Relaxed structures: AuSnSb

In AuSnSb, one Sb atom in 8 was replaced by S, Ge or Se. All runs used one cell of 24 atoms, in which the atoms and the lattice relaxed.

AuSnSb (P213), relaxed in HSE06:
{"group": "P2_13", "cell": {"a": 6.664}, "sites": [["Au", "4a", 0.0004, 0.5004, 0.9996], ["Sb", "4a", 0.1285, 0.1285, 0.1285], ["Sn", "4a", 0.1199, 0.3801, 0.6199]]}

S substituting for Sb in AuSnSb (P213), 1 in 8, relaxed in r2SCAN:
{"group": "R3", "cell": {"a": 9.493, "c": 22.728}, "sites": [["Au", "3a", 0, 0, 0.0005], ["Au", "3a", 0, 0, 0.5013], ["Au", "9b", 0.003, 0.5034, 0.4991], ["Au", "9b", 0.1688, 0.8307, 0.3341], ["S", "3a", 0, 0, 0.6889], ["Sb", "3a", 0, 0, 0.1858], ["Sb", "9b", 0.0007, 0.2502, 0.4392], ["Sb", "9b", 0.0023, 0.2514, 0.9383], ["Sn", "3a", 0, 0, 0.3131], ["Sn", "3a", 0, 0, 0.8012], ["Sn", "9b", 0.0061, 0.7516, 0.062], ["Sn", "9b", 0.007, 0.7523, 0.5636]]}

S substituting for Sb in AuSnSb (P213), 1 in 8, relaxed in PBEsol:
{"group": "R3", "cell": {"a": 9.392, "c": 22.65}, "sites": [["Au", "3a", 0, 0, 0.5008], ["Au", "3a", 0, 0, 0.9999], ["Au", "9b", 0.0021, 0.5025, 0.4992], ["Au", "9b", 0.171, 0.3432, 0.3345], ["S", "3a", 0, 0, 0.6877], ["Sb", "3a", 0, 0, 0.1867], ["Sb", "9b", 0.0019, 0.251, 0.439], ["Sb", "9b", 0.0038, 0.2527, 0.9382], ["Sn", "3a", 0, 0, 0.3149], ["Sn", "3a", 0, 0, 0.8017], ["Sn", "9b", 0.0038, 0.751, 0.0618], ["Sn", "9b", 0.0047, 0.7514, 0.5634]]}

S substituting for Sb in AuSnSb (P213), 1 in 8, relaxed in HSE06:
{"group": "R3", "cell": {"a": 9.47, "c": 22.61}, "sites": [["Au", "3a", 0, 0, 0.5009], ["Au", "3a", 0, 0, 0], ["Au", "9b", 0.0022, 0.5022, 0.4992], ["Au", "9b", 0.1704, 0.342, 0.3343], ["S", "3a", 0, 0, 0.6886], ["Sb", "3a", 0, 0, 0.1857], ["Sb", "9b", 0.0015, 0.2506, 0.4394], ["Sb", "9b", 0.0031, 0.2521, 0.9384], ["Sn", "3a", 0, 0, 0.3141], ["Sn", "3a", 0, 0, 0.8008], ["Sn", "9b", 0.0072, 0.7522, 0.0619], ["Sn", "9b", 0.0078, 0.752, 0.5635]]}

Ge substituting for Sb in AuSnSb (P213), 1 in 8, relaxed in r2SCAN:
{"group": "R3", "cell": {"a": 9.391, "c": 23.215}, "sites": [["Au", "3a", 0, 0, 0.0007], ["Au", "3a", 0, 0, 0.4993], ["Au", "9b", 0.0009, 0.502, 0.5003], ["Au", "9b", 0.1724, 0.8272, 0.3337], ["Ge", "3a", 0, 0, 0.6868], ["Sb", "3a", 0, 0, 0.1891], ["Sb", "9b", 0.0025, 0.2525, 0.4366], ["Sb", "9b", 0.0038, 0.2522, 0.9378], ["Sn", "3a", 0, 0, 0.3134], ["Sn", "3a", 0, 0, 0.8042], ["Sn", "9b", 0.0013, 0.7501, 0.0633], ["Sn", "9b", 0.0058, 0.7559, 0.5638]]}

Ge substituting for Sb in AuSnSb (P213), 1 in 8, relaxed in PBEsol:
{"group": "R3", "cell": {"a": 9.308, "c": 23.092}, "sites": [["Au", "3a", 0, 0, 0.0004], ["Au", "3a", 0, 0, 0.4988], ["Au", "9b", 0.0006, 0.5013, 0.5004], ["Au", "9b", 0.1725, 0.3457, 0.3338], ["Ge", "3a", 0, 0, 0.6862], ["Sb", "3a", 0, 0, 0.1896], ["Sb", "9b", 0.0034, 0.253, 0.4365], ["Sb", "9b", 0.0051, 0.2527, 0.9378], ["Sn", "3a", 0, 0, 0.3149], ["Sn", "3a", 0, 0, 0.8044], ["Sn", "9b", 0.0037, 0.7548, 0.5636], ["Sn", "9b", 0.0835, 0.6679, 0.7298]]}

Ge substituting for Sb in AuSnSb (P213), 1 in 8, relaxed in HSE06:
{"group": "R3", "cell": {"a": 9.36, "c": 23.141}, "sites": [["Au", "3a", 0, 0, 0.0004], ["Au", "3a", 0, 0, 0.4989], ["Au", "9b", 0.0004, 0.501, 0.5005], ["Au", "9b", 0.1718, 0.3449, 0.3338], ["Ge", "3a", 0, 0, 0.6863], ["Sb", "3a", 0, 0, 0.1889], ["Sb", "9b", 0.0031, 0.2528, 0.4366], ["Sb", "9b", 0.0047, 0.2524, 0.9379], ["Sn", "3a", 0, 0, 0.3135], ["Sn", "3a", 0, 0, 0.804], ["Sn", "9b", 0.0014, 0.7501, 0.0633], ["Sn", "9b", 0.006, 0.756, 0.5639]]}

Se substituting for Sb in AuSnSb (P213), 1 in 8, relaxed in r2SCAN:
{"group": "R3", "cell": {"a": 9.496, "c": 22.843}, "sites": [["Au", "3a", 0, 0, 0.0006], ["Au", "3a", 0, 0, 0.5016], ["Au", "9b", 0.0002, 0.5008, 0.0005], ["Au", "9b", 0.0025, 0.5028, 0.4992], ["Sb", "3a", 0, 0, 0.1848], ["Sb", "9b", 0.0015, 0.2501, 0.4394], ["Sb", "9b", 0.0026, 0.2513, 0.9384], ["Se", "3a", 0, 0, 0.6867], ["Sn", "3a", 0, 0, 0.311], ["Sn", "3a", 0, 0, 0.8052], ["Sn", "9b", 0.0067, 0.7518, 0.5635], ["Sn", "9b", 0.007, 0.7525, 0.0624]]}

Se substituting for Sb in AuSnSb (P213), 1 in 8, relaxed in PBEsol:
{"group": "R3", "cell": {"a": 9.408, "c": 22.715}, "sites": [["Au", "3a", 0, 0, 0.0002], ["Au", "3a", 0, 0, 0.5014], ["Au", "9b", 0.002, 0.502, 0.4994], ["Au", "9b", 0.1678, 0.336, 0.3341], ["Sb", "3a", 0, 0, 0.1849], ["Sb", "9b", 0.0024, 0.2505, 0.4393], ["Sb", "9b", 0.0037, 0.2521, 0.9384], ["Se", "3a", 0, 0, 0.6857], ["Sn", "3a", 0, 0, 0.3121], ["Sn", "3a", 0, 0, 0.8057], ["Sn", "9b", 0.0045, 0.7508, 0.5633], ["Sn", "9b", 0.0047, 0.7516, 0.0621]]}

Se substituting for Sb in AuSnSb (P213), 1 in 8, relaxed in HSE06:
{"group": "R3", "cell": {"a": 9.464, "c": 22.757}, "sites": [["Au", "3a", 0, 0, 0.0002], ["Au", "3a", 0, 0, 0.5014], ["Au", "9b", 0.002, 0.5017, 0.4993], ["Au", "9b", 0.1675, 0.3355, 0.3342], ["Sb", "3a", 0, 0, 0.1843], ["Sb", "9b", 0.002, 0.2502, 0.4396], ["Sb", "9b", 0.0036, 0.2519, 0.9385], ["Se", "3a", 0, 0, 0.6863], ["Sn", "3a", 0, 0, 0.3109], ["Sn", "3a", 0, 0, 0.8049], ["Sn", "9b", 0.0073, 0.7516, 0.5635], ["Sn", "9b", 0.0076, 0.7529, 0.0623]]}
